Relaxed point defects in TaKW5S12 (Pm)

Each is one defect in a periodic cell, named by the atoms that it adds and removes. Nearby atoms may have rearranged, and its site needn't be the most stable one. Unless it was free, the lattice is the bulk crystal's, which may come from another functional.

One Ta vacancy (K3S36Ta2W15, charge +1), relaxed in r2SCAN+rVV10:
56
Lattice="6.3993 -8.1496 0 7.9986 0 -8.3076 4.7999 8.1496 8.3077" pbc="T T T"
S 11.143 -1.536 -6.49
S 14.407 -6.611 -6.369
S 7.994 -1.542 -6.369
W 6.445 -0.004 -5.485
W 9.558 0.002 -5.485
S 9.654 -6.588 -3.74
S 6.415 -1.567 -3.66
S 9.612 -1.567 -3.668
S 12.774 -1.566 -3.708
S 6.419 1.564 -3.662
S 9.614 1.561 -3.664
S 12.77 1.562 -3.709
W 4.821 0 -2.795
W 8.018 -0.003 -2.772
W 11.201 -0.003 -2.777
W 14.373 0.001 -2.821
S 8.077 -6.603 -1.002
S 4.805 -1.567 -0.961
S 14.397 -1.55 -0.975
S 17.535 -1.532 -0.986
S 4.798 1.562 -0.96
S 14.386 1.557 -0.975
S 8.045 -1.57 -0.935
S 11.16 -1.567 -0.934
S 8.048 1.564 -0.936
S 11.161 1.564 -0.935
W 3.199 -0.008 -0.069
W 15.993 0.01 -0.07
K 6.406 -4.139 0.008
Ta 6.414 -0.002 -0.003
W 9.603 -0.002 0.029
Ta 12.783 0 0.01
K 6.411 4.079 0.012
K 12.789 4.132 0.005
S 3.146 1.529 1.816
S 16.062 1.538 1.811
S 9.662 6.617 1.806
S 6.377 -1.56 1.887
S 9.608 -1.559 1.864
S 12.808 -1.557 1.908
S 6.374 1.556 1.889
S 9.607 1.56 1.862
S 12.808 1.56 1.903
W 14.456 0.002 2.745
W 4.748 -0.003 2.768
W 8.008 0 2.761
W 11.189 0.002 2.806
S 7.973 -1.558 4.577
S 7.974 1.561 4.578
S 8.051 6.591 4.57
S 11.203 -1.532 4.663
S 11.202 1.538 4.663
W 9.538 -0.002 5.533
W 12.882 0.007 5.524
S 9.523 1.546 7.327
S 6.479 6.604 7.316

One Ta vacancy (K3S36Ta2W15, charge +2, atomic moments summing to 0.6 μB), relaxed in r2SCAN+rVV10:
56
Lattice="6.3993 -8.1496 0 7.9986 0 -8.3076 4.7999 8.1496 8.3077" pbc="T T T"
S 11.137 -1.538 -6.487
S 14.381 -6.62 -6.362
S 7.981 -1.543 -6.354
W 6.429 -0.002 -5.465
W 9.552 -0.004 -5.479
S 9.647 -6.583 -3.74
S 6.41 -1.573 -3.651
S 9.613 -1.567 -3.663
S 12.781 -1.561 -3.705
S 6.409 1.566 -3.65
S 9.61 1.564 -3.667
S 12.778 1.563 -3.708
W 4.807 -0.005 -2.795
W 8.014 -0.002 -2.772
W 11.203 0.001 -2.779
W 14.391 0.004 -2.818
S 8.045 -6.63 -1.011
S 4.787 -1.573 -0.961
S 14.42 -1.557 -0.98
S 17.609 -1.455 -0.95
S 4.779 1.559 -0.962
S 14.415 1.568 -0.98
S 8.041 -1.566 -0.936
S 11.166 -1.56 -0.937
S 8.039 1.563 -0.938
S 11.165 1.566 -0.938
W 3.186 -0.01 -0.068
K 6.444 -4.12 0.041
Ta 6.403 -0.003 -0.003
W 9.601 0.002 0.024
Ta 12.798 0.004 0.002
W 15.979 0.007 -0.046
K 6.398 4.075 0.007
K 12.799 4.12 0.03
S 3.136 1.527 1.816
S 16.053 1.541 1.822
S 9.654 6.612 1.816
S 6.378 -1.555 1.893
S 9.603 -1.559 1.852
S 12.805 -1.555 1.893
S 6.375 1.553 1.891
S 9.603 1.563 1.851
S 12.806 1.559 1.895
W 14.446 0 2.748
W 4.746 -0.002 2.769
W 8.015 0.002 2.763
W 11.184 0.002 2.79
S 7.982 -1.567 4.582
S 11.201 -1.541 4.637
S 11.205 1.545 4.637
S 7.981 1.576 4.58
S 8.046 6.578 4.564
W 9.548 0.005 5.492
W 12.879 -0.001 5.492
S 6.448 6.615 7.297
S 9.595 1.484 7.352

One interstitial Ta atom (K3S36Ta4W15, charge +1, atomic moments summing to 2.7 μB), loosely relaxed in r2SCAN+rVV10:
58
Lattice="6.3993 -8.1496 0 7.9986 0 -8.3076 4.7999 8.1496 8.3077" pbc="T T T"
S 14.383 -6.598 -6.477
S 11.194 -1.544 -6.487
S 8.013 -1.551 -6.41
W 6.376 -0.006 -5.565
W 9.622 0.032 -5.565
S 9.577 -6.629 -3.742
S 6.413 -1.544 -3.72
S 9.602 -1.518 -3.735
S 12.76 -1.548 -3.739
S 6.372 1.567 -3.743
S 9.617 1.61 -3.739
S 12.804 1.571 -3.728
W 4.792 -0.01 -2.83
W 8.005 0.041 -2.839
W 11.193 0.031 -2.823
W 14.386 -0.024 -2.832
Ta 11.196 4.982 -2.79
S 8.016 -6.633 -1.014
S 4.775 -1.561 -0.982
S 14.401 -1.596 -0.997
S 8.033 -1.53 -1.008
S 11.151 -1.544 -1.001
S 14.446 1.529 -0.993
S 4.75 1.561 -0.998
S 8.033 1.588 -0.985
S 11.183 1.599 -0.974
S 11.163 6.495 -0.944
K 6.412 -4.089 -0.102
K 12.743 -4.088 -0.052
W 15.977 -0.056 -0.033
W 3.199 -0.007 -0.03
Ta 6.397 0.016 -0.048
W 9.601 0.018 -0.035
Ta 12.793 -0.012 -0.043
K 13.15 4.03 0.261
S 6.38 -1.559 1.836
S 9.582 -1.587 1.768
S 12.794 -1.597 1.841
S 9.603 1.542 1.827
S 15.974 1.518 1.798
S 3.206 1.573 1.791
S 9.602 6.559 1.829
S 12.784 1.508 1.882
S 6.413 1.562 1.862
W 11.163 -0.05 2.731
W 4.782 0.012 2.739
W 8.019 -0.023 2.719
W 14.408 -0.046 2.748
S 7.939 -1.657 4.537
S 11.238 -1.71 4.538
S 8.025 1.493 4.579
S 11.177 1.464 4.589
S 8.034 6.541 4.57
W 9.591 -0.086 5.49
W 12.81 -0.073 5.464
S 9.562 1.484 7.315
S 6.456 6.55 7.328
Ta 4.815 8.102 8.267

One interstitial Ta atom (K3S36Ta4W15, charge +3, atomic moments summing to 1.4 μB), relaxed in r2SCAN+rVV10:
58
Lattice="6.3993 -8.1496 0 7.9986 0 -8.3076 4.7999 8.1496 8.3077" pbc="T T T"
S 7.999 -1.519 -6.467
S 11.169 -1.508 -6.517
S 14.414 -6.545 -6.436
W 6.4 0.031 -5.556
W 9.609 0.027 -5.556
S 9.587 -1.598 -3.783
S 12.797 -1.603 -3.754
S 9.608 -6.558 -3.75
S 6.365 -1.541 -3.746
S 9.617 1.544 -3.695
S 12.784 1.509 -3.703
S 6.426 1.57 -3.711
W 11.177 -0.074 -2.832
W 14.395 -0.054 -2.831
W 4.8 0.043 -2.817
W 8.017 -0.04 -2.843
S 8.041 -6.494 -0.971
S 11.206 -1.682 -0.993
S 7.962 -1.639 -1.003
S 14.462 -1.604 -0.986
S 4.736 -1.525 -0.997
S 17.594 -1.546 -0.965
S 8.046 1.49 -0.977
S 11.166 1.46 -0.968
S 14.407 1.513 -0.992
S 4.794 1.625 -0.958
Ta 9.561 -3.151 -0.065
K 12.813 4.072 -0.097
Ta 6.404 -8.088 -0.037
W 9.597 -0.098 -0.045
Ta 12.817 -0.079 -0.017
Ta 6.373 -0.014 -0.023
W 16.004 -0.006 -0.034
W 3.203 0.062 -0.031
K 4.751 -4.082 0.851
K 8.065 4.034 0.915
S 9.6 -1.666 1.839
S 9.611 1.428 1.814
S 12.774 1.51 1.849
S 15.976 1.545 1.811
S 3.211 1.593 1.828
S 9.632 6.619 1.827
S 6.372 -1.594 1.852
S 12.828 -1.619 1.888
S 6.41 1.527 1.873
W 4.781 -0.009 2.748
W 7.992 -0.079 2.755
W 11.211 -0.08 2.764
W 14.41 -0.008 2.756
S 8.008 -1.611 4.603
S 11.232 -1.57 4.643
S 7.985 1.508 4.557
S 11.18 1.539 4.552
S 8.009 6.62 4.606
W 9.595 -0.02 5.48
W 12.815 0.047 5.491
S 9.552 1.573 7.292
S 6.436 6.654 7.336

One interstitial Ta atom (K3S36Ta4W15, charge +5), relaxed in r2SCAN+rVV10:
58
Lattice="6.3993 -8.1496 0 7.9986 0 -8.3076 4.7999 8.1496 8.3077" pbc="T T T"
S 8 -1.504 -6.473
S 11.164 -1.498 -6.521
S 14.416 -6.533 -6.432
W 6.403 0.039 -5.555
W 9.608 0.036 -5.551
S 9.625 -6.544 -3.757
S 9.581 -1.596 -3.787
S 12.794 -1.615 -3.756
S 6.365 -1.538 -3.75
S 9.617 1.541 -3.679
S 12.769 1.509 -3.695
S 6.446 1.582 -3.708
W 11.177 -0.091 -2.821
W 14.377 -0.054 -2.83
W 8.011 -0.046 -2.829
W 4.82 0.059 -2.818
S 8.047 -6.48 -0.979
S 7.965 -1.712 -0.99
S 11.199 -1.738 -0.987
S 14.465 -1.604 -0.983
S 4.733 -1.511 -1.002
S 17.595 -1.528 -0.982
S 11.156 1.441 -0.961
S 8.056 1.48 -0.969
S 14.396 1.512 -0.983
S 4.807 1.636 -0.947
Ta 9.571 -3.126 -0.071
K 12.8 4.08 -0.109
Ta 6.408 -8.068 -0.033
W 9.594 -0.115 -0.042
Ta 12.811 -0.089 -0.018
Ta 6.385 -0.018 -0.034
W 16.007 0 -0.035
W 3.203 0.078 -0.029
K 4.72 -4.075 0.843
K 8.072 4.037 0.934
S 9.594 -1.747 1.82
S 9.609 1.415 1.804
S 3.214 1.606 1.834
S 15.978 1.552 1.808
S 9.639 6.625 1.821
S 6.368 -1.586 1.856
S 12.828 -1.61 1.901
S 6.416 1.512 1.878
S 12.769 1.502 1.851
W 8.009 -0.093 2.752
W 11.196 -0.084 2.773
W 4.775 -0.008 2.753
W 14.417 -0.002 2.758
S 7.968 1.507 4.545
S 11.186 1.548 4.544
S 7.997 -1.617 4.609
S 8.03 6.629 4.61
S 11.236 -1.562 4.652
W 9.583 -0.011 5.458
W 12.831 0.061 5.475
S 9.547 1.579 7.276
S 6.435 6.68 7.331

One interstitial Ta atom (K3S36Ta4W15, charge -1, atomic moments summing to 1.3 μB), relaxed in r2SCAN+rVV10:
58
Lattice="6.3993 -8.1496 0 7.9986 0 -8.3076 4.7999 8.1496 8.3077" pbc="T T T"
S 14.398 -6.524 -6.428
S 7.999 -1.52 -6.413
S 11.171 -1.527 -6.444
W 6.39 0.04 -5.529
W 9.605 0.047 -5.532
S 9.602 -6.572 -3.696
S 12.761 -1.592 -3.682
S 6.398 -1.523 -3.698
S 9.591 -1.527 -3.716
S 6.398 1.592 -3.683
S 9.604 1.6 -3.693
S 12.797 1.571 -3.668
W 4.799 0.028 -2.787
W 8.004 0.024 -2.796
W 11.191 0.01 -2.787
W 14.356 -0.025 -2.827
S 8.049 -6.576 -0.955
S 8.038 -1.598 -0.988
S 11.178 -1.588 -0.973
S 4.749 -1.54 -0.959
S 14.423 1.531 -0.966
S 14.423 -1.569 -0.949
S 17.581 -1.566 -0.931
S 8.037 1.538 -0.917
S 11.145 1.547 -0.917
S 4.804 1.56 -0.916
K 6.318 -4.099 -0.411
Ta 6.4 -8.12 -0.003
W 9.595 -0.06 0.001
W 3.209 0.022 0.029
Ta 6.435 -0.042 0.004
Ta 12.785 -0.018 0.008
W 15.997 -0.012 0.012
K 12.826 4.066 0.006
K 6.399 4.055 0.107
S 9.807 -1.863 1.787
S 6.264 -1.778 1.846
S 15.994 1.576 1.83
S 12.837 -1.564 1.915
S 9.539 1.411 1.895
S 6.441 1.469 1.929
S 3.214 1.591 1.865
S 12.782 1.553 1.899
S 9.618 6.609 1.863
Ta 8.053 -3.041 2.699
W 7.976 -0.189 2.769
W 4.766 0.003 2.837
W 11.211 -0.031 2.835
W 14.431 0.016 2.784
S 8.008 1.441 4.548
S 11.234 -1.608 4.644
S 11.198 1.543 4.628
S 8.026 6.603 4.613
S 8.004 -1.782 4.674
W 9.644 -0.037 5.497
W 12.819 -0.003 5.519
S 9.538 1.537 7.325
S 6.441 6.608 7.381

One interstitial Ta atom (K3S36Ta4W15, charge -3, atomic moments summing to 1.2 μB), loosely relaxed in r2SCAN+rVV10:
58
Lattice="6.3993 -8.1496 0 7.9986 0 -8.3076 4.7999 8.1496 8.3077" pbc="T T T"
S 11.195 -1.582 -6.482
S 14.4 -6.608 -6.442
S 8.009 -1.549 -6.387
W 9.689 0.012 -5.586
W 6.377 0 -5.527
S 9.495 1.853 -3.776
S 9.59 -6.611 -3.715
S 6.408 -1.546 -3.689
S 9.649 -1.445 -3.688
S 12.721 -1.44 -3.66
S 6.383 1.546 -3.685
W 4.781 -0.013 -2.792
W 14.445 -0.045 -2.755
W 11.175 0.195 -2.793
Ta 11.179 3.078 -2.804
W 7.997 0.005 -2.74
S 8.017 -6.608 -0.975
S 8.014 -1.57 -0.953
S 11.15 -1.467 -1.03
S 4.758 1.56 -0.957
S 14.47 1.57 -0.973
S 4.764 -1.566 -0.942
S 14.429 -1.596 -0.936
S 8.014 1.611 -0.944
S 11.18 6.525 -0.95
S 11.197 1.838 -0.848
Ta 12.826 0.015 -0.068
K 6.419 -4.073 0.04
K 12.709 -4.06 -0.019
W 3.201 0.009 0.018
Ta 6.397 0.001 -0.007
W 9.549 0.007 -0.029
W 16.009 -0.028 -0.001
Ta 12.798 8.117 -0.016
K 13.084 4.09 0.211
S 9.591 -1.569 1.81
S 12.793 -1.56 1.843
S 9.583 1.529 1.844
S 15.987 1.538 1.829
S 3.191 1.645 1.822
S 9.609 6.572 1.844
S 6.361 -1.555 1.907
S 6.386 1.541 1.896
S 12.802 1.527 1.881
W 4.687 0.018 2.751
W 8.012 -0.029 2.794
W 11.175 -0.022 2.761
W 14.414 -0.028 2.771
S 4.876 1.926 4.541
S 8.015 -1.623 4.605
S 11.191 -1.606 4.596
S 8.016 1.528 4.616
S 11.183 1.524 4.603
S 8.005 6.56 4.596
W 9.602 -0.05 5.514
W 12.795 -0.03 5.489
S 9.58 1.532 7.349
S 6.449 6.576 7.348

One interstitial Ta atom (K3S36Ta4W15, charge +2, atomic moments summing to 2.1 μB), loosely relaxed in r2SCAN+rVV10:
58
Lattice="6.3993 -8.1496 0 7.9986 0 -8.3076 4.7999 8.1496 8.3077" pbc="T T T"
S 7.999 -1.519 -6.464
S 11.171 -1.51 -6.514
S 14.416 -6.546 -6.439
W 6.398 0.034 -5.556
W 9.611 0.029 -5.556
S 9.589 -1.593 -3.779
S 12.795 -1.594 -3.752
S 9.606 -6.556 -3.747
S 6.368 -1.536 -3.744
S 9.616 1.549 -3.699
S 12.783 1.515 -3.704
S 6.423 1.574 -3.711
W 11.175 -0.065 -2.832
W 4.8 0.046 -2.813
W 8.02 -0.033 -2.844
W 14.396 -0.045 -2.832
S 8.038 -6.493 -0.971
S 11.202 -1.68 -0.999
S 7.969 -1.64 -1.012
S 14.449 -1.593 -0.985
S 4.747 -1.521 -0.992
S 17.589 -1.544 -0.967
S 8.055 1.488 -0.973
S 11.153 1.462 -0.961
S 14.406 1.52 -0.989
S 4.798 1.629 -0.952
Ta 9.557 -3.256 -0.126
K 12.804 4.065 -0.087
Ta 6.404 -8.09 -0.038
W 9.597 -0.116 -0.038
Ta 12.806 -0.068 -0.01
Ta 6.386 -0.009 -0.016
W 16.002 -0.001 -0.034
W 3.204 0.062 -0.029
K 4.783 -4.073 0.855
K 8.038 4.036 0.908
S 9.612 1.427 1.792
S 3.211 1.594 1.829
S 15.975 1.551 1.812
S 9.629 6.621 1.827
S 9.602 -1.752 1.891
S 6.383 -1.591 1.856
S 12.819 -1.613 1.888
S 6.408 1.531 1.873
S 12.777 1.518 1.851
W 4.782 -0.006 2.75
W 8.006 -0.071 2.754
W 11.2 -0.069 2.762
W 14.41 -0.003 2.758
S 11.18 1.547 4.55
S 8.008 -1.604 4.596
S 11.227 -1.568 4.631
S 7.99 1.518 4.554
S 8.009 6.623 4.604
W 9.596 -0.015 5.478
W 12.812 0.048 5.489
S 9.556 1.574 7.294
S 6.437 6.653 7.335

One interstitial Ta atom (K3S36Ta4W15, charge -2, atomic moments summing to 2 μB), relaxed in r2SCAN+rVV10:
58
Lattice="6.3993 -8.1496 0 7.9986 0 -8.3076 4.7999 8.1496 8.3077" pbc="T T T"
S 14.398 -6.548 -6.431
S 8.004 -1.541 -6.418
S 11.187 -1.538 -6.442
W 6.394 0.021 -5.533
W 9.608 0.034 -5.539
S 9.607 -6.577 -3.697
S 12.763 -1.59 -3.68
S 6.403 -1.535 -3.692
S 9.592 -1.533 -3.712
S 6.4 1.576 -3.686
S 9.599 1.595 -3.7
S 12.784 1.582 -3.663
W 4.799 0.017 -2.787
W 8.006 0.019 -2.792
W 11.189 0.011 -2.79
W 14.336 -0.01 -2.826
S 8.048 -6.586 -0.956
S 4.751 -1.552 -0.956
S 8.038 -1.594 -0.972
S 11.179 -1.576 -0.965
S 14.422 -1.566 -0.957
S 17.579 -1.564 -0.954
S 14.432 1.543 -0.963
S 8.03 1.541 -0.913
S 11.146 1.55 -0.919
S 4.801 1.554 -0.917
K 6.325 -4.109 -0.337
Ta 6.399 -8.134 -0.007
W 9.593 -0.05 0.03
W 3.21 0.012 0.029
Ta 6.422 -0.048 0.021
Ta 12.792 -0.008 0.001
W 16 -0.015 0.005
K 12.813 4.063 -0.01
K 6.385 4.056 0.126
S 6.304 -1.785 1.848
S 9.738 -1.834 1.776
S 16.006 1.566 1.83
S 12.815 -1.544 1.915
S 6.447 1.464 1.945
S 9.568 1.491 1.875
S 3.209 1.589 1.863
S 12.787 1.553 1.903
S 9.615 6.599 1.854
Ta 8.048 -3.065 2.71
W 8.056 -0.154 2.731
W 11.171 -0.005 2.829
W 14.437 0.013 2.786
W 4.762 0.013 2.851
S 8.002 1.445 4.543
S 11.219 -1.608 4.629
S 11.21 1.561 4.627
S 8.023 6.596 4.606
S 7.99 -1.821 4.679
W 9.653 -0.016 5.486
W 12.82 -0.005 5.507
S 9.546 1.539 7.328
S 6.44 6.602 7.369

One interstitial Ta atom (K3S36Ta4W15, charge -4, atomic moments summing to 1.9 μB), relaxed in r2SCAN+rVV10:
58
Lattice="6.3993 -8.1496 0 7.9986 0 -8.3076 4.7999 8.1496 8.3077" pbc="T T T"
S 11.195 -1.598 -6.479
S 14.406 -6.611 -6.432
S 8.012 -1.543 -6.381
W 9.705 0.015 -5.571
W 6.371 0.003 -5.525
S 9.504 1.866 -3.765
S 9.585 -6.611 -3.712
S 6.404 -1.544 -3.689
S 9.642 -1.467 -3.688
S 12.74 -1.459 -3.674
S 6.384 1.546 -3.683
W 4.778 -0.012 -2.786
W 14.438 -0.038 -2.757
W 11.181 0.152 -2.802
Ta 11.179 3.091 -2.817
W 8.002 0.003 -2.744
S 8.017 -6.607 -0.967
S 8.011 -1.575 -0.954
S 11.152 -1.491 -1.023
S 4.756 1.565 -0.953
S 14.464 1.577 -0.973
S 11.177 6.526 -0.955
S 4.763 -1.565 -0.936
S 14.432 -1.592 -0.94
S 8.019 1.611 -0.948
S 11.191 1.821 -0.869
Ta 12.822 0.013 -0.074
K 12.737 -4.064 -0.017
W 3.204 0.01 0.033
Ta 6.399 0.005 -0.014
W 9.553 0.002 -0.037
W 16.008 -0.022 -0.005
Ta 12.795 8.121 -0.014
K 6.426 -4.072 0.068
K 13.047 4.095 0.201
S 9.595 -1.575 1.807
S 12.791 -1.56 1.843
S 9.591 1.535 1.83
S 15.983 1.544 1.828
S 3.195 1.664 1.829
S 9.606 6.575 1.841
S 6.372 -1.545 1.905
S 6.394 1.545 1.894
S 12.797 1.528 1.876
W 4.688 0.022 2.746
W 8.028 -0.018 2.789
W 11.172 -0.022 2.761
W 14.409 -0.026 2.771
S 4.859 1.893 4.537
S 8.012 -1.61 4.6
S 11.18 -1.614 4.601
S 8.012 1.537 4.615
S 11.181 1.53 4.603
S 8 6.563 4.599
W 9.599 -0.044 5.515
W 12.786 -0.029 5.491
S 9.58 1.543 7.35
S 6.447 6.578 7.357

One interstitial W atom (K3S36Ta3W16, charge +2, atomic moments summing to 1.7 μB), loosely relaxed in r2SCAN+rVV10:
58
Lattice="6.3993 -8.1496 0 7.9986 0 -8.3076 4.7999 8.1496 8.3077" pbc="T T T"
Ta 14.406 -8.12 -8.277
S 14.417 -6.522 -6.397
S 7.995 -1.521 -6.385
S 11.164 -1.545 -6.434
W 6.392 0.049 -5.513
W 9.607 0.027 -5.499
S 9.603 -6.585 -3.681
S 9.587 -1.557 -3.691
S 12.767 -1.608 -3.66
S 6.394 -1.51 -3.696
S 6.404 1.581 -3.653
S 9.615 1.57 -3.658
S 12.802 1.524 -3.647
W 14.384 -0.067 -2.775
W 4.797 0.02 -2.757
W 8.011 0.005 -2.763
W 11.189 -0.029 -2.758
K 6.31 -4.083 -1.924
S 8.044 -6.573 -0.922
S 4.745 -1.556 -0.923
S 8.019 -1.601 -0.943
S 11.174 -1.617 -0.937
S 14.443 -1.602 -0.905
S 17.59 -1.567 -0.895
S 8.058 1.529 -0.897
S 11.16 1.506 -0.896
S 14.417 1.51 -0.937
S 4.784 1.566 -0.907
W 9.593 -0.082 0.038
Ta 12.797 -0.054 0.03
W 3.206 0.014 0.046
Ta 6.407 -0.03 0.005
W 15.999 -0.016 0.039
K 6.444 4.045 0.06
K 12.849 4.058 0.065
S 9.659 -1.711 1.877
S 6.345 -1.622 1.889
S 12.826 -1.595 1.945
S 6.405 1.506 1.931
S 9.592 1.467 1.878
S 12.78 1.512 1.919
S 3.216 1.563 1.894
S 15.983 1.568 1.856
S 9.627 6.602 1.886
W 7.991 -3.027 2.795
W 8.002 -0.053 2.797
W 11.186 -0.06 2.843
W 4.776 -0.034 2.836
W 14.429 -0.007 2.809
S 8.021 -1.655 4.649
S 7.997 1.485 4.621
S 11.197 1.514 4.624
S 8.027 6.591 4.641
S 11.232 -1.606 4.674
W 9.628 -0.045 5.534
W 12.821 -0.01 5.545
S 9.551 1.546 7.378
S 6.439 6.606 7.404

One interstitial W atom (K3S36Ta3W16, charge +4, atomic moments summing to 1.8 μB), loosely relaxed in r2SCAN+rVV10:
58
Lattice="6.3993 -8.1496 0 7.9986 0 -8.3076 4.7999 8.1496 8.3077" pbc="T T T"
S 7.999 -1.521 -6.469
S 11.167 -1.513 -6.52
S 14.414 -6.547 -6.437
W 6.402 0.029 -5.558
W 9.609 0.026 -5.561
S 9.588 -1.602 -3.794
S 12.798 -1.605 -3.753
S 9.611 -6.562 -3.749
S 6.363 -1.545 -3.75
S 9.615 1.546 -3.699
S 12.78 1.507 -3.701
S 6.428 1.566 -3.711
W 11.168 -0.079 -2.836
W 14.394 -0.056 -2.832
W 4.801 0.039 -2.82
W 8.024 -0.047 -2.847
S 8.04 -6.499 -0.973
S 11.222 -1.684 -1.007
S 7.944 -1.644 -1.014
S 14.466 -1.601 -0.985
S 4.73 -1.527 -0.999
S 17.596 -1.548 -0.967
S 8.041 1.48 -0.979
S 11.163 1.451 -0.968
S 14.406 1.508 -0.991
S 4.795 1.617 -0.96
W 9.565 -2.997 -0.066
K 12.819 4.073 -0.094
Ta 6.406 -8.088 -0.039
W 9.593 -0.099 -0.049
Ta 12.819 -0.082 -0.007
Ta 6.366 -0.019 -0.018
W 16.008 -0.007 -0.036
W 3.2 0.062 -0.032
K 4.759 -4.085 0.847
K 8.075 4.031 0.921
S 9.609 1.42 1.815
S 15.98 1.544 1.811
S 3.209 1.591 1.827
S 9.635 6.618 1.824
S 9.597 -1.677 1.854
S 6.365 -1.592 1.861
S 12.833 -1.619 1.896
S 6.403 1.527 1.877
S 12.777 1.511 1.856
W 7.985 -0.08 2.756
W 11.215 -0.084 2.766
W 4.774 -0.011 2.75
W 14.414 -0.01 2.757
S 8.007 -1.611 4.607
S 11.232 -1.569 4.648
S 7.983 1.507 4.557
S 11.182 1.535 4.554
S 8.012 6.616 4.606
W 9.594 -0.02 5.481
W 12.82 0.044 5.494
S 9.553 1.572 7.29
S 6.436 6.65 7.336

One interstitial W atom (K3S36Ta3W16, charge -2, atomic moments summing to 3 μB), relaxed in r2SCAN+rVV10:
58
Lattice="6.3993 -8.1496 0 7.9986 0 -8.3076 4.7999 8.1496 8.3077" pbc="T T T"
S 11.205 -1.544 -6.46
S 14.397 -6.584 -6.426
S 8.009 -1.546 -6.419
W 6.385 0.008 -5.53
W 9.631 0.02 -5.538
S 9.616 -6.584 -3.693
S 6.399 -1.554 -3.7
S 12.788 -1.553 -3.705
S 9.609 -1.547 -3.72
S 6.394 1.566 -3.694
S 9.612 1.575 -3.702
S 12.803 1.571 -3.687
W 4.803 -0.002 -2.789
W 8.005 0.006 -2.816
W 11.197 0.003 -2.796
W 14.404 -0.012 -2.806
S 8.033 -6.583 -0.962
S 8.012 -1.57 -0.992
S 11.161 -1.598 -0.973
S 14.435 -1.568 -0.961
S 8.057 1.549 -0.952
S 4.774 1.567 -0.95
S 4.768 -1.555 -0.939
S 17.567 -1.574 -0.94
S 11.168 1.537 -0.931
S 14.414 1.533 -0.945
K 12.848 -4.11 -0.162
K 6.444 -4.078 0.016
W 3.208 0.018 0.023
Ta 6.408 0 -0.004
W 9.596 -0.042 -0.006
Ta 12.774 -0.04 0.004
W 15.999 -0.01 0.014
K 12.804 4.054 0.009
S 9.409 -1.829 1.718
S 15.988 1.552 1.842
S 12.845 -1.723 1.871
S 6.367 -1.559 1.889
S 9.642 1.469 1.869
S 12.768 1.495 1.917
S 3.214 1.596 1.851
S 6.424 1.566 1.893
S 9.602 6.592 1.858
W 11.096 -2.919 2.788
W 11.187 -0.111 2.786
W 4.78 0.024 2.777
W 8.012 -0.033 2.786
W 14.42 -0.002 2.823
S 7.995 -1.602 4.605
S 8.014 1.533 4.6
S 11.195 1.486 4.577
S 8.022 6.562 4.618
S 11.237 -1.791 4.749
W 9.584 -0.031 5.503
W 12.846 -0.002 5.499
S 9.56 1.552 7.339
S 6.453 6.6 7.364
Ta 11.201 0.001 8.289

One interstitial W atom (K3S36Ta3W16, charge -4, atomic moments summing to 1.4 μB), loosely relaxed in r2SCAN+rVV10:
58
Lattice="6.3993 -8.1496 0 7.9986 0 -8.3076 4.7999 8.1496 8.3077" pbc="T T T"
S 11.206 -1.567 -6.464
S 14.399 -6.586 -6.42
S 8.007 -1.546 -6.427
W 6.383 0.007 -5.513
W 9.644 0.016 -5.549
S 9.612 -6.587 -3.687
S 6.388 -1.575 -3.698
S 9.612 -1.551 -3.724
S 12.794 -1.561 -3.703
S 6.38 1.571 -3.685
S 9.614 1.569 -3.704
S 12.8 1.574 -3.691
W 4.795 -0.014 -2.791
W 7.993 0.002 -2.844
W 11.201 -0.002 -2.809
W 14.399 -0.008 -2.816
S 8.038 -6.588 -0.964
S 8.042 -1.569 -0.995
S 11.163 -1.601 -0.956
S 14.425 -1.551 -0.962
S 14.41 1.549 -0.957
S 4.776 -1.568 -0.934
S 17.561 -1.555 -0.949
S 8.076 1.521 -0.944
S 11.139 1.525 -0.931
S 4.786 1.551 -0.947
K 6.466 4.029 -0.138
W 3.212 0.01 0.031
Ta 6.426 -0.013 -0.001
Ta 12.766 -0.015 0.01
W 15.994 0.007 0.007
K 12.763 4.051 -0.044
K 6.548 -4.061 0.076
W 9.616 -0.053 0.087
S 9.346 -2.072 1.714
S 3.219 1.609 1.847
S 15.985 1.554 1.849
S 12.817 -1.727 1.858
S 6.385 -1.55 1.912
S 6.442 1.542 1.893
S 12.776 1.536 1.913
S 9.655 1.551 1.873
S 9.592 6.605 1.853
W 11.083 -2.903 2.764
W 4.762 0.021 2.783
W 8.104 -0.042 2.768
W 11.179 -0.043 2.794
W 14.398 0 2.82
S 8.021 -1.598 4.607
S 8.008 1.536 4.575
S 11.194 1.533 4.596
S 7.997 6.553 4.609
S 11.179 -1.783 4.705
W 9.588 0.005 5.508
W 12.822 -0.003 5.478
S 9.563 1.582 7.356
S 6.443 6.601 7.353
Ta 11.196 0.011 8.287
